Relaxed structures from a DFT study of Al on Mo's site in free-standing monolayer 2H-MoSe2

They can include metastable forms and reference structures, such as a clean host or a free molecule. Learned potentials proposed many of the starting structures, and made any amorphous part.

A slab (AlMo35Se72, charge +1, net moment 2 μB), relaxed in HSE06:
108
Lattice="19.6876 0 0 -9.8438 17.05 0 0 0 19" pbc="T T F"
Se 6.574 1.898 7.848
Se 9.847 1.897 7.844
Se 13.13 1.896 7.847
Se 4.931 4.746 7.847
Se 8.209 4.737 7.848
Se 14.767 4.731 7.847
Se -1.644 4.801 7.817
Se 1.658 4.794 7.827
Se 0.002 7.598 7.85
Se 3.287 7.593 7.844
Se 6.566 7.576 7.846
Se 9.846 7.572 7.848
Se 13.125 7.574 7.844
Se -4.92 10.414 7.847
Se -1.642 10.425 7.845
Se 1.635 10.423 7.846
Se 4.912 10.407 7.844
Se 8.199 10.406 7.848
Se 11.487 10.408 7.848
Se -6.541 13.238 7.831
Se 6.521 13.217 7.828
Se -0.005 13.26 7.845
Se -4.891 16.095 7.83
Se -1.635 16.104 7.847
Se 4.863 16.073 7.817
Se 3.291 1.902 7.857
Se 16.442 1.874 7.874
Se 0.005 1.982 7.876
Se 11.488 4.734 7.851
Se -3.287 7.587 7.851
Se 3.264 13.249 7.85
Se 9.842 13.248 7.857
Se -3.278 13.259 7.852
Se -8.18 16.089 7.865
Se 1.63 16.103 7.851
Se 8.129 16.055 7.877
Al 0.001 0 9.495
Mo 9.841 0.007 9.5
Mo 8.213 2.842 9.5
Mo 11.488 2.834 9.5
Mo 14.766 2.842 9.5
Mo 4.938 2.853 9.499
Mo -1.643 2.982 9.5
Mo 1.691 2.951 9.499
Mo -3.279 5.686 9.5
Mo -0.002 5.702 9.5
Mo 3.29 5.709 9.499
Mo 6.568 5.687 9.499
Mo 9.847 5.681 9.5
Mo 13.134 5.684 9.5
Mo -1.643 8.537 9.5
Mo 1.645 8.534 9.5
Mo 4.924 8.523 9.5
Mo 8.203 8.518 9.5
Mo 11.489 8.516 9.5
Mo 14.758 8.523 9.5
Mo 6.545 11.346 9.5
Mo 9.842 11.346 9.5
Mo -6.556 11.359 9.5
Mo -3.281 11.363 9.5
Mo -0.005 11.369 9.5
Mo 3.275 11.358 9.5
Mo -8.155 14.14 9.499
Mo 8.134 14.11 9.5
Mo -4.922 14.209 9.5
Mo -1.637 14.21 9.5
Mo 1.629 14.204 9.5
Mo 4.905 14.201 9.5
Mo -6.479 17.042 9.499
Mo -3.271 17.048 9.499
Mo 3.28 17.047 9.5
Mo 6.439 16.982 9.5
Se 3.291 1.902 11.141
Se 16.442 1.874 11.127
Se 0.005 1.981 11.121
Se 11.488 4.734 11.148
Se -3.287 7.587 11.149
Se 0.002 7.598 11.149
Se 3.264 13.249 11.15
Se 9.842 13.249 11.142
Se -3.278 13.259 11.147
Se -8.182 16.091 11.13
Se 1.63 16.103 11.149
Se 8.131 16.055 11.12
Se 6.573 1.898 11.151
Se 9.847 1.897 11.155
Se 13.13 1.896 11.153
Se 4.931 4.746 11.151
Se 8.209 4.737 11.151
Se 14.767 4.732 11.153
Se -1.644 4.802 11.183
Se 1.658 4.793 11.172
Se 3.287 7.593 11.156
Se 6.566 7.575 11.153
Se 9.846 7.572 11.152
Se 13.125 7.574 11.155
Se -4.919 10.414 11.153
Se -1.642 10.425 11.155
Se 1.635 10.422 11.154
Se 4.912 10.407 11.156
Se 8.199 10.406 11.152
Se 11.487 10.408 11.151
Se -6.541 13.239 11.168
Se 6.522 13.217 11.172
Se -0.006 13.26 11.155
Se -4.892 16.095 11.168
Se -1.635 16.104 11.153
Se 4.863 16.073 11.183

A slab (AlMo35Se72, charge +1), relaxed in HSE06:
108
Lattice="19.6876 0 0 -9.8438 17.05 0 0 0 19" pbc="T T F"
Se 6.576 1.898 7.848
Se 9.844 1.9 7.846
Se 13.111 1.898 7.849
Se 4.931 4.746 7.847
Se 8.207 4.741 7.848
Se 11.481 4.741 7.848
Se 14.757 4.745 7.848
Se -1.65 4.768 7.832
Se 1.649 4.768 7.832
Se -3.285 7.583 7.847
Se 3.285 7.584 7.847
Se 6.566 7.58 7.845
Se 13.122 7.58 7.845
Se -1.637 10.416 7.845
Se 1.637 10.416 7.845
Se 8.206 10.424 7.847
Se 11.481 10.424 7.847
Se -6.506 13.225 7.816
Se 6.506 13.225 7.816
Se 0 13.255 7.846
Se -4.864 16.089 7.828
Se -1.625 16.101 7.844
Se 1.624 16.101 7.844
Se 4.863 16.09 7.828
Se 0 1.918 7.869
Se 3.294 1.899 7.857
Se 16.393 1.898 7.858
Se 0 7.583 7.851
Se 9.844 7.583 7.851
Se -4.916 10.411 7.851
Se 4.916 10.411 7.851
Se -3.262 13.252 7.85
Se 3.262 13.253 7.851
Se 9.843 13.303 7.875
Se -8.125 16.062 7.877
Se 8.123 16.062 7.876
Mo 9.844 0.004 9.5
Mo 8.209 2.846 9.5
Mo 11.478 2.846 9.5
Mo -1.675 2.916 9.5
Mo 1.676 2.916 9.499
Mo 4.939 2.852 9.5
Mo 14.749 2.852 9.5
Mo -3.286 5.694 9.5
Mo 0 5.686 9.5
Mo 3.286 5.695 9.5
Mo 6.568 5.692 9.5
Mo 9.844 5.688 9.5
Mo 13.12 5.692 9.5
Mo -1.643 8.528 9.5
Mo 1.643 8.528 9.5
Mo 4.927 8.52 9.5
Mo 8.199 8.533 9.5
Mo 11.489 8.533 9.5
Mo 14.761 8.52 9.5
Mo -6.558 11.368 9.5
Mo -3.272 11.359 9.5
Mo 0 11.362 9.5
Mo 3.272 11.359 9.5
Mo 6.558 11.368 9.5
Mo 9.844 11.367 9.5
Mo -8.08 14.136 9.499
Mo 8.079 14.135 9.5
Mo -4.906 14.197 9.5
Mo -1.63 14.208 9.5
Mo 1.629 14.209 9.5
Mo 4.907 14.198 9.5
Mo -6.443 17.043 9.499
Mo -3.255 17.045 9.5
Mo 3.255 17.045 9.5
Mo 6.441 17.042 9.5
Al 9.841 17.045 9.497
Se 0 1.917 11.129
Se 3.294 1.899 11.142
Se 16.393 1.898 11.142
Se 0 7.583 11.148
Se 9.844 7.583 11.149
Se -4.917 10.411 11.149
Se 4.917 10.411 11.149
Se -3.262 13.252 11.15
Se 3.262 13.253 11.15
Se 9.843 13.303 11.125
Se -8.125 16.062 11.121
Se 8.124 16.062 11.123
Se 6.576 1.898 11.151
Se 9.844 1.9 11.154
Se 13.111 1.898 11.152
Se 4.931 4.745 11.152
Se 8.207 4.742 11.152
Se 11.481 4.742 11.152
Se 14.757 4.745 11.153
Se -1.649 4.768 11.168
Se 1.649 4.768 11.167
Se -3.285 7.583 11.153
Se 3.285 7.583 11.153
Se 6.566 7.58 11.155
Se 13.122 7.58 11.155
Se -1.637 10.416 11.155
Se 1.637 10.416 11.155
Se 8.206 10.424 11.153
Se 11.481 10.424 11.153
Se -6.507 13.225 11.183
Se 6.506 13.225 11.184
Se 0 13.255 11.154
Se -4.865 16.089 11.171
Se -1.625 16.101 11.156
Se 1.624 16.101 11.156
Se 4.864 16.09 11.172

A slab (AlMo35Se72, net moment 3 μB), relaxed in HSE06:
108
Lattice="19.6876 0 0 -9.8438 17.05 0 0 0 19" pbc="T T F"
Se 6.568 1.894 7.85
Se 9.844 1.896 7.848
Se 13.119 1.894 7.849
Se 14.763 4.741 7.849
Se -1.649 4.785 7.828
Se 1.649 4.785 7.828
Se -3.284 7.589 7.847
Se 3.285 7.588 7.848
Se 6.564 7.577 7.848
Se 13.124 7.577 7.848
Se -4.914 10.411 7.848
Se -1.638 10.421 7.846
Se 1.638 10.421 7.846
Se 4.914 10.411 7.848
Se 11.487 10.414 7.85
Se -6.525 13.23 7.828
Se 6.525 13.229 7.828
Se 0 13.257 7.846
Se -4.876 16.086 7.828
Se -1.63 16.1 7.847
Se 1.629 16.1 7.847
Se 4.876 16.085 7.827
Se 3.279 1.892 7.866
Se 16.41 1.893 7.865
Se 0 1.953 7.876
Se 4.925 4.741 7.85
Se 8.204 4.737 7.851
Se 11.483 4.737 7.851
Se 0 7.593 7.851
Se 9.844 7.577 7.851
Se 8.2 10.414 7.85
Se -3.269 13.254 7.851
Se 3.268 13.253 7.851
Se 9.844 13.264 7.866
Se -8.152 16.073 7.876
Se 8.153 16.072 7.875
Al -0.001 0 9.499
Mo 9.844 0.002 9.5
Mo 4.933 2.848 9.501
Mo 8.207 2.84 9.5
Mo 11.481 2.84 9.5
Mo 14.754 2.848 9.499
Mo -1.669 2.946 9.5
Mo 1.67 2.945 9.5
Mo -3.283 5.702 9.5
Mo 0 5.699 9.5
Mo 3.284 5.701 9.501
Mo 6.563 5.687 9.501
Mo 9.844 5.683 9.5
Mo 13.124 5.687 9.5
Mo -1.643 8.534 9.5
Mo 1.643 8.534 9.5
Mo 4.923 8.524 9.501
Mo 8.2 8.522 9.501
Mo 11.487 8.523 9.5
Mo 14.764 8.524 9.5
Mo -6.548 11.356 9.5
Mo -3.275 11.36 9.5
Mo 0 11.367 9.5
Mo 3.275 11.36 9.5
Mo 6.548 11.355 9.5
Mo 9.843 11.353 9.501
Mo -8.128 14.131 9.5
Mo 8.128 14.131 9.5
Mo -4.908 14.2 9.5
Mo -1.632 14.206 9.5
Mo 1.632 14.206 9.5
Mo 4.908 14.2 9.5
Mo -6.458 17.023 9.501
Mo -3.264 17.042 9.5
Mo 3.264 17.043 9.499
Mo 6.459 17.022 9.499
Se 3.279 1.893 11.135
Se 13.119 1.894 11.15
Se 16.41 1.892 11.134
Se 0 1.953 11.124
Se 8.204 4.736 11.15
Se 11.484 4.736 11.149
Se 0 7.593 11.149
Se 9.844 7.576 11.15
Se -3.268 13.254 11.149
Se 3.269 13.254 11.149
Se 9.843 13.264 11.135
Se -8.153 16.074 11.124
Se 8.152 16.073 11.124
Se 6.569 1.894 11.151
Se 9.844 1.895 11.152
Se 4.925 4.741 11.151
Se 14.763 4.741 11.15
Se -1.649 4.785 11.172
Se 1.649 4.784 11.172
Se -3.284 7.589 11.153
Se 3.284 7.589 11.153
Se 6.564 7.577 11.153
Se 13.124 7.577 11.152
Se -4.914 10.411 11.153
Se -1.637 10.421 11.154
Se 1.638 10.421 11.154
Se 4.914 10.411 11.153
Se 8.2 10.414 11.151
Se 11.487 10.414 11.151
Se -6.525 13.23 11.173
Se 6.525 13.23 11.172
Se 0 13.258 11.154
Se -4.875 16.085 11.173
Se -1.629 16.1 11.153
Se 1.63 16.1 11.152
Se 4.876 16.086 11.171

A slab (AlMo35Se72, net moment 1 μB), relaxed in HSE06:
108
Lattice="19.6876 0 0 -9.8438 17.05 0 0 0 19" pbc="T T F"
Se 6.569 1.894 7.85
Se 9.844 1.896 7.848
Se 13.118 1.894 7.849
Se 4.925 4.741 7.85
Se 14.762 4.742 7.849
Se -1.648 4.784 7.828
Se 1.649 4.784 7.828
Se -3.284 7.589 7.847
Se 3.285 7.588 7.847
Se 6.564 7.577 7.848
Se 13.124 7.577 7.848
Se -4.913 10.411 7.847
Se -1.637 10.421 7.846
Se 1.638 10.421 7.846
Se 4.914 10.411 7.847
Se 8.2 10.414 7.85
Se 11.488 10.414 7.85
Se -6.523 13.229 7.829
Se 6.525 13.229 7.828
Se 0.001 13.257 7.846
Se -4.874 16.085 7.829
Se -1.629 16.099 7.847
Se 1.629 16.099 7.847
Se 4.876 16.085 7.828
Se 3.28 1.892 7.866
Se 16.408 1.894 7.864
Se 0 1.95 7.878
Se 8.204 4.737 7.851
Se 11.483 4.737 7.85
Se 0.001 7.592 7.851
Se 9.844 7.577 7.851
Se -3.267 13.253 7.851
Se 3.269 13.253 7.851
Se 9.845 13.264 7.865
Se -8.149 16.071 7.876
Se 8.154 16.074 7.876
Mo 9.844 0.001 9.5
Mo 4.933 2.848 9.5
Mo 8.207 2.84 9.5
Mo 11.481 2.841 9.5
Mo 14.755 2.848 9.5
Mo -1.673 2.944 9.5
Mo 1.671 2.945 9.5
Mo -3.284 5.702 9.5
Mo 0 5.699 9.5
Mo 3.284 5.702 9.5
Mo 6.564 5.687 9.5
Mo 9.844 5.683 9.5
Mo 13.124 5.687 9.5
Mo -4.923 8.524 9.5
Mo -1.643 8.534 9.5
Mo 1.644 8.534 9.5
Mo 4.923 8.524 9.5
Mo 8.201 8.522 9.5
Mo 11.487 8.522 9.5
Mo -6.547 11.355 9.5
Mo -3.274 11.36 9.5
Mo 0.001 11.366 9.5
Mo 3.275 11.36 9.5
Mo 6.548 11.355 9.5
Mo 9.844 11.354 9.5
Mo -8.127 14.13 9.5
Mo 8.128 14.13 9.5
Mo -4.906 14.199 9.5
Mo -1.631 14.205 9.5
Mo 1.632 14.206 9.5
Mo 4.909 14.2 9.5
Al -9.842 17.048 9.499
Mo -6.457 17.023 9.501
Mo -3.263 17.042 9.5
Mo 3.263 17.043 9.5
Mo 6.458 17.026 9.499
Se 3.279 1.892 11.135
Se 16.408 1.893 11.135
Se 0 1.951 11.123
Se 8.204 4.737 11.15
Se 11.483 4.737 11.149
Se 0 7.592 11.149
Se 9.844 7.577 11.15
Se -3.267 13.253 11.149
Se 3.269 13.253 11.148
Se 9.844 13.264 11.135
Se -8.15 16.072 11.124
Se 8.154 16.074 11.123
Se 6.569 1.894 11.151
Se 9.844 1.896 11.152
Se 13.118 1.894 11.15
Se 4.925 4.741 11.151
Se 14.762 4.742 11.15
Se -1.649 4.784 11.171
Se 1.649 4.785 11.172
Se -3.284 7.589 11.153
Se 3.285 7.589 11.153
Se 6.564 7.577 11.152
Se 13.124 7.577 11.152
Se -4.913 10.411 11.153
Se -1.637 10.421 11.154
Se 1.638 10.421 11.154
Se 4.914 10.411 11.153
Se 8.2 10.414 11.151
Se 11.488 10.414 11.151
Se -6.523 13.229 11.172
Se 6.525 13.23 11.172
Se 0.001 13.257 11.154
Se -4.874 16.085 11.172
Se -1.628 16.099 11.153
Se 1.63 16.099 11.153
Se 4.876 16.085 11.171

A slab (AlMo35Se72, net moment 1 μB), relaxed in HSE06:
108
Lattice="19.6876 0 0 -9.8438 17.05 0 0 0 19" pbc="T T F"
Se 9.844 1.895 7.848
Se 13.119 1.894 7.849
Se 14.763 4.741 7.849
Se -1.649 4.785 7.828
Se 1.649 4.785 7.829
Se -3.284 7.589 7.847
Se 3.284 7.589 7.848
Se 6.564 7.577 7.849
Se 13.124 7.577 7.848
Se -4.914 10.411 7.847
Se -1.638 10.421 7.846
Se 1.638 10.421 7.846
Se 4.913 10.41 7.847
Se 8.2 10.413 7.85
Se -6.525 13.23 7.829
Se 6.524 13.229 7.828
Se 0 13.257 7.846
Se -4.875 16.085 7.828
Se -1.63 16.099 7.847
Se 1.629 16.099 7.846
Se 4.875 16.085 7.827
Se 3.279 1.893 7.866
Se 6.569 1.894 7.85
Se 16.41 1.893 7.865
Se 0.001 1.955 7.877
Se 4.925 4.741 7.85
Se 8.204 4.736 7.851
Se 11.483 4.737 7.85
Se 0 7.593 7.851
Se 9.844 7.576 7.851
Se 11.487 10.414 7.85
Se -3.269 13.254 7.852
Se 3.268 13.253 7.851
Se 9.844 13.263 7.865
Se -8.153 16.074 7.877
Se 8.154 16.073 7.875
Al -0.001 0.001 9.499
Mo 9.844 0.001 9.5
Mo 4.933 2.848 9.501
Mo 8.207 2.84 9.5
Mo 11.481 2.84 9.5
Mo 14.755 2.848 9.499
Mo -1.67 2.946 9.5
Mo 1.67 2.946 9.5
Mo -3.284 5.703 9.5
Mo 0 5.701 9.5
Mo 3.284 5.702 9.501
Mo 6.563 5.686 9.501
Mo 9.844 5.683 9.5
Mo 13.124 5.687 9.5
Mo -4.923 8.525 9.5
Mo -1.643 8.534 9.5
Mo 1.643 8.534 9.5
Mo 4.923 8.524 9.501
Mo 8.201 8.522 9.501
Mo 11.487 8.522 9.5
Mo -6.547 11.355 9.5
Mo -3.275 11.36 9.5
Mo 0 11.367 9.5
Mo 3.275 11.36 9.5
Mo 6.547 11.354 9.5
Mo 9.843 11.354 9.5
Mo -8.131 14.129 9.5
Mo 8.13 14.129 9.5
Mo -4.908 14.201 9.5
Mo -1.632 14.206 9.5
Mo 1.631 14.206 9.5
Mo 4.908 14.2 9.499
Mo -6.457 17.024 9.501
Mo -3.264 17.042 9.501
Mo 3.263 17.042 9.499
Mo 6.458 17.023 9.498
Se 3.279 1.893 11.135
Se 13.119 1.894 11.15
Se 16.409 1.892 11.133
Se 0 1.955 11.123
Se 8.205 4.736 11.15
Se 11.484 4.736 11.149
Se 14.763 4.741 11.15
Se 0 7.593 11.149
Se 9.844 7.576 11.15
Se -3.268 13.253 11.149
Se 3.268 13.254 11.148
Se 9.843 13.263 11.136
Se -8.155 16.075 11.123
Se 8.154 16.074 11.123
Se 6.569 1.894 11.151
Se 9.844 1.895 11.152
Se 4.925 4.741 11.151
Se -1.649 4.785 11.171
Se 1.649 4.785 11.172
Se -3.284 7.589 11.153
Se 3.284 7.589 11.153
Se 6.564 7.577 11.153
Se 13.124 7.577 11.152
Se -4.914 10.411 11.153
Se -1.638 10.421 11.154
Se 1.638 10.421 11.154
Se 4.913 10.411 11.153
Se 8.199 10.413 11.151
Se 11.487 10.414 11.151
Se -6.525 13.23 11.172
Se 6.524 13.23 11.171
Se 0 13.258 11.154
Se -4.875 16.085 11.173
Se -1.629 16.099 11.153
Se 1.629 16.1 11.152
Se 4.875 16.085 11.171

A slab (AlMo35Se72, charge +2, net moment 1 μB), relaxed in HSE06:
108
Lattice="19.6876 0 0 -9.8438 17.05 0 0 0 19" pbc="T T F"
Se 6.562 1.899 7.845
Se 9.844 1.897 7.84
Se 13.125 1.899 7.845
Se 4.927 4.736 7.845
Se 8.204 4.734 7.85
Se 11.483 4.734 7.849
Se 14.761 4.736 7.845
Se -1.653 4.811 7.813
Se 1.653 4.811 7.812
Se -3.29 7.589 7.848
Se 3.289 7.589 7.848
Se 6.566 7.572 7.842
Se 9.844 7.568 7.845
Se 13.122 7.572 7.842
Se -4.917 10.407 7.843
Se -1.639 10.424 7.844
Se 1.639 10.425 7.844
Se 4.916 10.407 7.843
Se 8.199 10.4 7.846
Se 11.488 10.401 7.846
Se -6.534 13.223 7.828
Se 6.534 13.222 7.828
Se 0 13.261 7.842
Se -4.875 16.079 7.816
Se 4.875 16.08 7.816
Se 3.254 1.883 7.867
Se 16.433 1.884 7.866
Se 0.001 2.009 7.882
Se 0 7.602 7.85
Se 9.844 13.238 7.852
Se -3.272 13.253 7.851
Se 3.272 13.253 7.85
Se -8.15 16.069 7.869
Se -1.635 16.106 7.851
Se 1.635 16.106 7.851
Se 8.15 16.069 7.869
Mo 6.555 0.001 9.5
Mo 9.844 0.014 9.5
Mo 13.132 0.001 9.499
Mo 4.926 2.846 9.5
Mo 8.206 2.833 9.5
Mo 11.481 2.834 9.5
Mo 14.761 2.846 9.499
Mo -1.668 2.997 9.5
Mo 1.668 2.998 9.5
Mo -3.282 5.69 9.5
Mo 0 5.699 9.5
Mo 3.282 5.69 9.5
Mo 6.558 5.684 9.5
Mo 9.844 5.68 9.5
Mo 13.129 5.684 9.5
Mo -1.646 8.537 9.5
Mo 1.646 8.537 9.5
Mo 4.931 8.521 9.5
Mo 8.202 8.511 9.5
Mo 11.486 8.511 9.5
Mo 14.756 8.521 9.5
Mo -6.551 11.348 9.499
Mo 6.551 11.348 9.499
Mo 9.844 11.341 9.499
Mo -3.28 11.358 9.5
Mo 0 11.371 9.5
Mo 3.28 11.358 9.5
Mo -8.152 14.118 9.498
Mo 8.152 14.119 9.498
Mo -4.918 14.207 9.499
Mo -1.633 14.206 9.5
Mo 1.633 14.207 9.499
Mo 4.918 14.207 9.499
Mo -6.447 17.001 9.499
Mo 6.449 17.001 9.498
Al 9.843 17.037 9.492
Se 3.254 1.883 11.133
Se 16.433 1.883 11.133
Se 0 2.007 11.114
Se 0 7.602 11.15
Se 9.844 13.239 11.144
Se -3.272 13.253 11.148
Se 3.273 13.253 11.148
Se -8.153 16.071 11.124
Se -1.635 16.106 11.148
Se 1.635 16.106 11.148
Se 8.153 16.07 11.124
Se 6.562 1.898 11.155
Se 9.844 1.897 11.16
Se 13.126 1.898 11.154
Se 4.927 4.736 11.155
Se 8.204 4.734 11.151
Se 11.483 4.734 11.15
Se 14.761 4.736 11.155
Se -1.653 4.811 11.187
Se 1.653 4.811 11.188
Se -3.29 7.589 11.152
Se 3.29 7.589 11.152
Se 6.566 7.572 11.158
Se 9.844 7.568 11.154
Se 13.121 7.572 11.157
Se -4.917 10.408 11.156
Se -1.64 10.425 11.156
Se 1.64 10.425 11.156
Se 4.917 10.408 11.156
Se 8.199 10.401 11.152
Se 11.488 10.401 11.152
Se -6.535 13.223 11.169
Se 6.535 13.223 11.169
Se 0 13.261 11.157
Se -4.876 16.079 11.183
Se 4.876 16.079 11.182

A slab (AlMo35Se72, charge -1, net moment 2 μB), relaxed in r2SCAN+rVV10:
108
Lattice="19.822 0 0 -9.911 17.1663 0 0 0 19" pbc="T T F"
Se 6.603 1.903 7.841
Se 9.912 1.903 7.841
Se 13.219 1.902 7.846
Se -1.657 4.829 7.82
Se 1.657 4.832 7.817
Se 4.95 4.768 7.841
Se 8.257 4.762 7.843
Se 11.566 4.762 7.845
Se 14.872 4.766 7.845
Se -3.306 7.645 7.84
Se 3.306 7.646 7.839
Se 6.605 7.624 7.841
Se 9.911 7.621 7.842
Se 13.217 7.623 7.842
Se 0 7.655 7.842
Se -4.949 10.485 7.836
Se -1.649 10.497 7.838
Se 1.65 10.498 7.839
Se 4.949 10.486 7.838
Se 8.252 10.477 7.846
Se 11.569 10.477 7.845
Se -6.597 13.328 7.835
Se -3.297 13.342 7.842
Se 0.001 13.35 7.838
Se 3.299 13.344 7.846
Se 6.597 13.328 7.84
Se 9.91 13.32 7.836
Se -4.917 16.188 7.818
Se -1.644 16.207 7.841
Se 1.647 16.207 7.843
Se 4.92 16.189 7.826
Se 3.28 1.894 7.866
Se 16.54 1.893 7.871
Se 0.001 1.971 7.884
Se -8.235 16.19 7.869
Se 8.233 16.191 7.873
Mo 4.956 2.862 9.497
Mo 8.259 2.853 9.498
Mo 11.563 2.853 9.5
Mo 14.866 2.861 9.503
Mo -1.669 2.985 9.503
Mo 1.668 2.989 9.5
Mo -3.303 5.747 9.5
Mo 3.304 5.747 9.498
Mo 6.602 5.718 9.498
Mo 9.911 5.715 9.498
Mo 13.22 5.718 9.5
Mo 0.001 5.755 9.5
Mo -4.955 8.586 9.499
Mo -1.654 8.599 9.499
Mo 1.654 8.599 9.499
Mo 4.955 8.586 9.499
Mo 8.256 8.569 9.499
Mo 11.566 8.57 9.499
Mo -6.587 11.429 9.499
Mo -3.299 11.437 9.498
Mo 0 11.448 9.499
Mo 3.3 11.437 9.501
Mo 6.587 11.428 9.502
Mo 9.911 11.422 9.501
Mo 8.255 14.218 9.504
Mo 11.567 14.217 9.5
Mo -4.945 14.297 9.498
Mo -1.645 14.299 9.498
Mo 1.646 14.299 9.501
Mo 4.945 14.297 9.504
Mo -6.519 17.114 9.497
Mo 6.521 17.116 9.506
Al 9.911 17.124 9.501
Mo -3.295 17.155 9.497
Mo 0 17.164 9.499
Mo 3.295 17.155 9.503
Se 3.282 1.894 11.131
Se 16.539 1.895 11.139
Se 0.002 1.973 11.12
Se -8.233 16.191 11.129
Se 8.236 16.191 11.136
Se 6.603 1.903 11.153
Se 9.91 1.903 11.157
Se 13.217 1.903 11.158
Se -1.656 4.832 11.183
Se 1.658 4.833 11.182
Se 4.951 4.767 11.154
Se 8.257 4.762 11.152
Se 11.565 4.763 11.154
Se 14.871 4.769 11.157
Se -3.306 7.647 11.159
Se 3.306 7.646 11.158
Se 6.605 7.623 11.156
Se 9.911 7.621 11.155
Se 13.217 7.624 11.156
Se 0 7.657 11.156
Se -4.948 10.485 11.161
Se -1.65 10.497 11.159
Se 1.649 10.497 11.16
Se 4.948 10.484 11.163
Se 8.253 10.475 11.154
Se 11.57 10.476 11.153
Se -6.596 13.328 11.162
Se -3.297 13.342 11.153
Se -0.001 13.349 11.16
Se 3.296 13.342 11.157
Se 6.597 13.326 11.167
Se 9.913 13.318 11.168
Se -4.917 16.188 11.177
Se -1.646 16.207 11.155
Se 1.644 16.207 11.159
Se 4.917 16.189 11.183

A slab (AlMo35Se72, charge -1), relaxed in r2SCAN+rVV10:
108
Lattice="19.822 0 0 -9.911 17.1663 0 0 0 19" pbc="T T F"
Se 6.598 1.901 7.845
Se 9.907 1.905 7.843
Se 13.204 1.904 7.842
Se 16.507 1.92 7.839
Se -1.658 4.801 7.829
Se 1.652 4.834 7.806
Se 4.945 4.763 7.845
Se 8.252 4.764 7.846
Se 11.56 4.768 7.844
Se 14.865 4.773 7.848
Se -3.304 7.641 7.839
Se -0.002 7.648 7.846
Se 3.306 7.644 7.843
Se 6.603 7.626 7.843
Se 9.909 7.627 7.844
Se 13.215 7.629 7.842
Se -4.946 10.485 7.839
Se -1.645 10.494 7.84
Se 1.654 10.498 7.839
Se 4.952 10.492 7.84
Se 8.251 10.482 7.843
Se 11.567 10.486 7.848
Se -6.583 13.33 7.83
Se -3.288 13.34 7.846
Se 0.008 13.349 7.839
Se 6.604 13.342 7.836
Se 9.917 13.334 7.838
Se 3.307 13.353 7.844
Se -4.898 16.18 7.807
Se -1.638 16.206 7.843
Se 1.652 16.208 7.84
Se 4.945 16.214 7.835
Se 3.262 1.883 7.883
Se 0.009 1.964 7.87
Se -8.206 16.192 7.87
Se 8.277 16.223 7.874
Al 0.035 0.021 9.499
Mo 16.474 0.015 9.499
Mo 4.95 2.857 9.5
Mo 8.253 2.853 9.5
Mo 11.556 2.86 9.5
Mo 14.852 2.859 9.499
Mo 18.092 2.934 9.499
Mo 1.642 3.01 9.5
Mo -3.298 5.746 9.5
Mo 0.006 5.741 9.5
Mo 3.293 5.739 9.5
Mo 6.598 5.721 9.5
Mo 9.907 5.719 9.5
Mo 13.211 5.726 9.5
Mo -4.953 8.585 9.5
Mo -1.655 8.595 9.5
Mo 1.654 8.599 9.5
Mo 4.956 8.589 9.5
Mo 8.255 8.577 9.5
Mo 11.565 8.578 9.5
Mo -6.584 11.437 9.5
Mo -3.295 11.435 9.5
Mo 0.005 11.447 9.5
Mo 3.303 11.445 9.5
Mo 6.596 11.438 9.5
Mo 9.902 11.432 9.5
Mo 11.585 14.201 9.5
Mo -4.935 14.301 9.5
Mo -1.637 14.298 9.5
Mo 1.653 14.303 9.5
Mo 4.957 14.306 9.499
Mo 8.252 14.258 9.499
Mo -6.484 17.083 9.5
Mo -3.293 17.148 9.5
Mo 0.006 17.164 9.5
Mo 3.293 17.159 9.499
Se 3.261 1.883 11.117
Se 0.009 1.964 11.129
Se -8.206 16.192 11.129
Se 8.277 16.223 11.124
Se 6.598 1.901 11.155
Se 9.907 1.905 11.157
Se 13.204 1.904 11.157
Se 16.507 1.92 11.16
Se -1.658 4.8 11.17
Se 1.652 4.834 11.194
Se 4.945 4.763 11.155
Se 8.253 4.764 11.153
Se 11.56 4.768 11.155
Se 14.865 4.773 11.151
Se -3.304 7.641 11.161
Se -0.002 7.648 11.154
Se 3.306 7.645 11.157
Se 6.604 7.626 11.157
Se 9.909 7.627 11.155
Se 13.215 7.629 11.157
Se -4.946 10.485 11.161
Se -1.645 10.494 11.16
Se 1.654 10.498 11.16
Se 4.952 10.492 11.16
Se 8.251 10.482 11.157
Se 11.567 10.486 11.151
Se -6.583 13.33 11.17
Se -3.288 13.34 11.154
Se 0.009 13.349 11.16
Se 6.604 13.342 11.163
Se 9.916 13.334 11.161
Se 3.307 13.353 11.155
Se -4.898 16.179 11.194
Se -1.637 16.206 11.157
Se 1.652 16.208 11.159
Se 4.946 16.214 11.164
